Relaxed structures from a DFT study of SiH2 adsorbed on Si-terminated PtSi(011) (axes b < a < c)

They can include metastable forms and reference structures, such as a clean host or a free molecule. Learned potentials proposed many of the starting structures, and made any amorphous part.

A slab (H2Pt48Si49), relaxed in rev-vdW-DF2 with the first 48 atoms held:
99
Lattice="13.2958 0 0 -5.9615 11.8844 0 0 0 25" pbc="T T F"
Si 6.135 1.099 6
Si 12.101 1.52 6
Si 1.321 4.07 6
Si 7.286 4.491 6
Si -3.494 7.041 6
Si 2.472 7.462 6
Si 4.988 10.012 6
Si -2.342 10.433 6
Pt 3.877 0.831 6.859
Pt 8.06 2.352 6.859
Pt -0.938 3.802 6.859
Pt 3.245 5.323 6.859
Pt 7.544 6.773 6.859
Pt -1.569 8.294 6.859
Pt 2.729 9.744 6.859
Pt 6.912 11.265 6.859
Pt 10.164 0.376 7.21
Pt 1.167 1.826 7.21
Pt 5.35 3.347 7.21
Pt 9.648 4.797 7.21
Pt 0.535 6.318 7.21
Pt 4.834 7.768 7.21
Pt -4.279 9.289 7.21
Pt 0.019 10.739 7.21
Si 7.906 0.108 8.069
Si 10.422 2.658 8.069
Si 3.091 3.079 8.069
Si 5.607 5.629 8.069
Si -1.723 6.051 8.069
Si 0.793 8.601 8.069
Si 6.758 9.022 8.069
Si -4.021 11.572 8.069
Si 4.608 0.151 9.099
Si 7.124 2.701 9.099
Si -0.206 3.122 9.099
Si 2.31 5.672 9.099
Si 8.275 6.093 9.099
Si -2.505 8.643 9.099
Si 3.461 9.065 9.099
Si 5.977 11.615 9.099
Pt 0.567 0.984 9.958
Pt 4.866 2.433 9.958
Pt 9.049 3.955 9.958
Pt 0.051 5.405 9.958
Pt 4.234 6.926 9.958
Pt 8.533 8.376 9.958
Pt -0.58 9.897 9.958
Pt 3.719 11.347 9.958
Pt 6.942 0.504 10.233
Pt 11.17 1.959 10.296
Pt 2.139 3.448 10.267
Pt 6.361 4.938 10.265
Pt -2.673 6.417 10.268
Pt 1.535 7.89 10.253
Pt 5.812 9.384 10.255
Pt -3.271 10.877 10.258
Si 1.707 10.22 11.02
Si 2.836 1.3 11.11
Si 8.943 1.64 11.134
Si -1.97 4.272 11.131
Si 4.132 4.605 11.124
Si 6.525 7.239 11.11
Si 7.795 10.553 11.126
Si -0.694 7.576 11.163
Si -0.477 1.224 12.307
Si 5.532 1.666 12.268
Si 8.076 4.199 12.296
Si 0.698 4.619 12.302
Si 3.234 7.114 12.263
Si 9.235 7.597 12.302
Si -1.593 10.128 12.305
Si 4.39 10.557 12.291
Pt 0.397 11.351 12.898
Pt 1.528 2.429 13.034
Pt 5.741 3.951 13.048
Pt 5.215 8.351 13.01
Pt 2.448 9.291 13.038
Pt 10.047 5.429 13.059
Pt 0.887 6.91 13.091
Pt -3.905 9.899 13.064
Pt 3.573 0.435 13.182
Pt 10.498 0.919 13.176
Pt 7.854 1.915 13.219
Pt -1.264 3.381 13.219
Pt 3.019 4.858 13.208
Pt 7.259 6.366 13.191
Pt 6.686 10.813 13.209
Pt -1.752 7.895 13.306
Si 1.291 0.185 14.159
Si 3.815 2.713 14.158
Si 9.762 3.158 14.187
Si -0.992 5.683 14.178
Si 4.975 6.103 14.152
Si 7.471 8.651 14.153
Si 0.272 9.183 14.178
Si 2.52 11.555 14.156
Si 1.4 10.376 15.946
H 0.552 11.308 16.761
H 2.215 9.534 16.883

A slab (H2Pt48Si49), relaxed in rev-vdW-DF2 with the first 48 atoms held:
99
Lattice="13.2958 0 0 -5.9615 11.8844 0 0 0 25" pbc="T T F"
Si 6.135 1.099 6
Si 12.101 1.52 6
Si 1.321 4.07 6
Si 7.286 4.491 6
Si -3.494 7.041 6
Si 2.472 7.462 6
Si 4.988 10.012 6
Si -2.342 10.433 6
Pt 3.877 0.831 6.859
Pt 8.06 2.352 6.859
Pt -0.938 3.802 6.859
Pt 3.245 5.323 6.859
Pt 7.544 6.773 6.859
Pt -1.569 8.294 6.859
Pt 2.729 9.744 6.859
Pt 6.912 11.265 6.859
Pt 10.164 0.376 7.21
Pt 1.167 1.826 7.21
Pt 5.35 3.347 7.21
Pt 9.648 4.797 7.21
Pt 0.535 6.318 7.21
Pt 4.834 7.768 7.21
Pt -4.279 9.289 7.21
Pt 0.019 10.739 7.21
Si 7.906 0.108 8.069
Si 10.422 2.658 8.069
Si 3.091 3.079 8.069
Si 5.607 5.629 8.069
Si -1.723 6.051 8.069
Si 0.793 8.601 8.069
Si 6.758 9.022 8.069
Si -4.021 11.572 8.069
Si 4.608 0.151 9.099
Si 7.124 2.701 9.099
Si -0.206 3.122 9.099
Si 2.31 5.672 9.099
Si 8.275 6.093 9.099
Si -2.505 8.643 9.099
Si 3.461 9.065 9.099
Si 5.977 11.615 9.099
Pt 0.567 0.984 9.958
Pt 4.866 2.433 9.958
Pt 9.049 3.955 9.958
Pt 0.051 5.405 9.958
Pt 4.234 6.926 9.958
Pt 8.533 8.376 9.958
Pt -0.58 9.897 9.958
Pt 3.719 11.347 9.958
Pt 6.94 0.471 10.268
Pt 11.166 1.955 10.335
Pt 2.141 3.445 10.27
Pt 6.363 4.943 10.26
Pt -2.672 6.411 10.258
Pt 1.547 7.914 10.259
Pt 5.804 9.383 10.253
Pt -3.261 10.885 10.267
Si 2.847 1.302 11.12
Si 8.915 1.666 11.114
Si -1.968 4.272 11.138
Si 4.131 4.616 11.118
Si 6.513 7.246 11.117
Si -0.686 7.585 11.12
Si 1.698 10.213 11.105
Si 7.801 10.55 11.105
Si -0.39 1.25 12.271
Si 5.548 1.653 12.27
Si 8.051 4.208 12.284
Si 0.733 4.636 12.3
Si 3.246 7.181 12.287
Si 9.204 7.596 12.29
Si -1.575 10.131 12.289
Si 4.394 10.581 12.274
Pt 5.73 3.96 13.035
Pt 10.035 5.411 13.037
Pt 0.928 6.952 13.032
Pt 5.212 8.393 13.039
Pt -3.889 9.903 13.049
Pt 10.648 0.993 13.132
Pt 1.571 2.446 13.053
Pt 0.368 11.342 13.089
Pt 3.602 0.442 13.199
Pt 7.85 1.906 13.208
Pt -1.203 3.434 13.222
Pt 3.035 4.886 13.203
Pt 7.241 6.379 13.197
Pt -1.789 7.845 13.203
Pt 2.431 9.375 13.201
Pt 6.729 10.815 13.188
Si 1.331 0.186 14.164
Si 3.843 2.734 14.166
Si 9.767 3.177 14.157
Si -0.981 5.719 14.188
Si 4.97 6.129 14.164
Si 7.496 8.658 14.158
Si 0.144 9.072 14.179
Si 2.536 11.638 14.19
Si 10.39 0.203 15.429
H 5.231 10.941 15.944
H 10.266 1.283 16.455

A slab (H2Pt48Si49), relaxed in rev-vdW-DF2 with the first 48 atoms held:
99
Lattice="13.2958 0 0 -5.9615 11.8844 0 0 0 25" pbc="T T F"
Si 6.135 1.099 6
Si 12.101 1.52 6
Si 1.321 4.07 6
Si 7.286 4.491 6
Si -3.494 7.041 6
Si 2.472 7.462 6
Si 4.988 10.012 6
Si -2.342 10.433 6
Pt 3.877 0.831 6.859
Pt 8.06 2.352 6.859
Pt -0.938 3.802 6.859
Pt 3.245 5.323 6.859
Pt 7.544 6.773 6.859
Pt -1.569 8.294 6.859
Pt 2.729 9.744 6.859
Pt 6.912 11.265 6.859
Pt 10.164 0.376 7.21
Pt 1.167 1.826 7.21
Pt 5.35 3.347 7.21
Pt 9.648 4.797 7.21
Pt 0.535 6.318 7.21
Pt 4.834 7.768 7.21
Pt -4.279 9.289 7.21
Pt 0.019 10.739 7.21
Si 7.906 0.108 8.069
Si 10.422 2.658 8.069
Si 3.091 3.079 8.069
Si 5.607 5.629 8.069
Si -1.723 6.051 8.069
Si 0.793 8.601 8.069
Si 6.758 9.022 8.069
Si -4.021 11.572 8.069
Si 4.608 0.151 9.099
Si 7.124 2.701 9.099
Si -0.206 3.122 9.099
Si 2.31 5.672 9.099
Si 8.275 6.093 9.099
Si -2.505 8.643 9.099
Si 3.461 9.065 9.099
Si 5.977 11.615 9.099
Pt 0.567 0.984 9.958
Pt 4.866 2.433 9.958
Pt 9.049 3.955 9.958
Pt 0.051 5.405 9.958
Pt 4.234 6.926 9.958
Pt 8.533 8.376 9.958
Pt -0.58 9.897 9.958
Pt 3.719 11.347 9.958
Pt 6.953 0.473 10.254
Pt 11.178 1.969 10.262
Pt 2.137 3.447 10.27
Pt 6.36 4.941 10.274
Pt -2.675 6.414 10.265
Pt 1.548 7.912 10.264
Pt 5.803 9.382 10.253
Pt -3.27 10.89 10.271
Si 8.943 1.64 11.117
Si -1.971 4.27 11.117
Si 4.122 4.621 11.122
Si 6.51 7.244 11.128
Si -0.682 7.579 11.117
Si 1.704 10.215 11.117
Si 7.785 10.557 11.121
Si 2.854 1.307 11.151
Si -0.418 1.236 12.288
Si 5.502 1.632 12.284
Si 8.036 4.189 12.285
Si 0.733 4.608 12.275
Si 3.248 7.186 12.28
Si 9.192 7.561 12.287
Si -1.582 10.108 12.288
Si 4.395 10.567 12.294
Pt 10.538 0.996 13.038
Pt 10.027 5.383 13.042
Pt 0.918 6.916 13.04
Pt 5.226 8.387 13.043
Pt -3.924 9.86 13.021
Pt 0.412 11.324 13.005
Pt 1.579 2.438 13.073
Pt 5.696 3.933 13.057
Pt 7.823 1.902 13.192
Pt -1.222 3.402 13.19
Pt 3.027 4.932 13.222
Pt 7.232 6.347 13.203
Pt -1.794 7.82 13.194
Pt 2.438 9.339 13.2
Pt 6.696 10.833 13.21
Pt 3.595 0.348 13.275
Si 0.153 9.063 14.148
Si 1.288 0.194 14.165
Si 3.792 2.839 14.201
Si 9.778 3.138 14.154
Si -0.988 5.684 14.169
Si 4.968 6.141 14.179
Si 7.484 8.653 14.158
Si 2.672 11.638 14.15
Si 4.151 1.02 15.579
H 5.524 0.803 16.12
H 3.116 0.844 16.644

A slab (H2Pt48Si49), relaxed in rev-vdW-DF2 with the first 48 atoms held:
99
Lattice="13.2958 0 0 -5.9615 11.8844 0 0 0 25" pbc="T T F"
Si 6.135 1.099 6
Si 12.101 1.52 6
Si 1.321 4.07 6
Si 7.286 4.491 6
Si -3.494 7.041 6
Si 2.472 7.462 6
Si 4.988 10.012 6
Si -2.342 10.433 6
Pt 3.877 0.831 6.859
Pt 8.06 2.352 6.859
Pt -0.938 3.802 6.859
Pt 3.245 5.323 6.859
Pt 7.544 6.773 6.859
Pt -1.569 8.294 6.859
Pt 2.729 9.744 6.859
Pt 6.912 11.265 6.859
Pt 10.164 0.376 7.21
Pt 1.167 1.826 7.21
Pt 5.35 3.347 7.21
Pt 9.648 4.797 7.21
Pt 0.535 6.318 7.21
Pt 4.834 7.768 7.21
Pt -4.279 9.289 7.21
Pt 0.019 10.739 7.21
Si 7.906 0.108 8.069
Si 10.422 2.658 8.069
Si 3.091 3.079 8.069
Si 5.607 5.629 8.069
Si -1.723 6.051 8.069
Si 0.793 8.601 8.069
Si 6.758 9.022 8.069
Si -4.021 11.572 8.069
Si 4.608 0.151 9.099
Si 7.124 2.701 9.099
Si -0.206 3.122 9.099
Si 2.31 5.672 9.099
Si 8.275 6.093 9.099
Si -2.505 8.643 9.099
Si 3.461 9.065 9.099
Si 5.977 11.615 9.099
Pt 0.567 0.984 9.958
Pt 4.866 2.433 9.958
Pt 9.049 3.955 9.958
Pt 0.051 5.405 9.958
Pt 4.234 6.926 9.958
Pt 8.533 8.376 9.958
Pt -0.58 9.897 9.958
Pt 3.719 11.347 9.958
Pt 1.546 7.921 10.233
Pt 6.955 0.476 10.264
Pt 11.176 1.973 10.262
Pt 2.155 3.445 10.282
Pt 6.352 4.942 10.261
Pt -2.68 6.422 10.286
Pt 5.811 9.382 10.276
Pt -3.266 10.875 10.253
Si 2.871 1.288 11.121
Si 8.947 1.639 11.122
Si -1.994 4.276 11.122
Si 6.531 7.236 11.12
Si -0.702 7.611 11.117
Si 1.708 10.214 11.119
Si 7.811 10.539 11.129
Si 4.117 4.626 11.211
Si 0.75 4.569 12.206
Si -0.419 1.191 12.282
Si 5.551 1.645 12.291
Si 8.081 4.192 12.306
Si 3.291 7.136 12.277
Si 9.262 7.556 12.301
Si -1.553 10.118 12.313
Si 4.42 10.541 12.296
Pt 0.967 6.924 12.886
Pt 10.559 0.971 13.024
Pt 1.56 2.395 13.007
Pt 5.714 3.97 13.035
Pt -3.865 9.868 13.038
Pt 0.427 11.334 13.044
Pt 10.063 5.363 13.136
Pt 5.248 8.344 13.065
Pt 3.609 0.421 13.209
Pt 7.85 1.897 13.204
Pt -1.212 3.379 13.167
Pt 7.297 6.367 13.201
Pt 2.472 9.336 13.19
Pt 6.719 10.785 13.215
Pt -1.721 7.812 13.266
Pt 2.954 4.88 13.497
Si 0.209 9.066 14.138
Si 1.324 0.16 14.152
Si 3.862 2.695 14.223
Si 9.805 3.109 14.168
Si -0.866 5.655 14.157
Si 5.003 6.12 14.167
Si 7.54 8.65 14.199
Si 2.698 11.629 14.178
Si 1.271 5.309 15.291
H 1.139 4.108 16.18
H 1.572 6.486 16.167
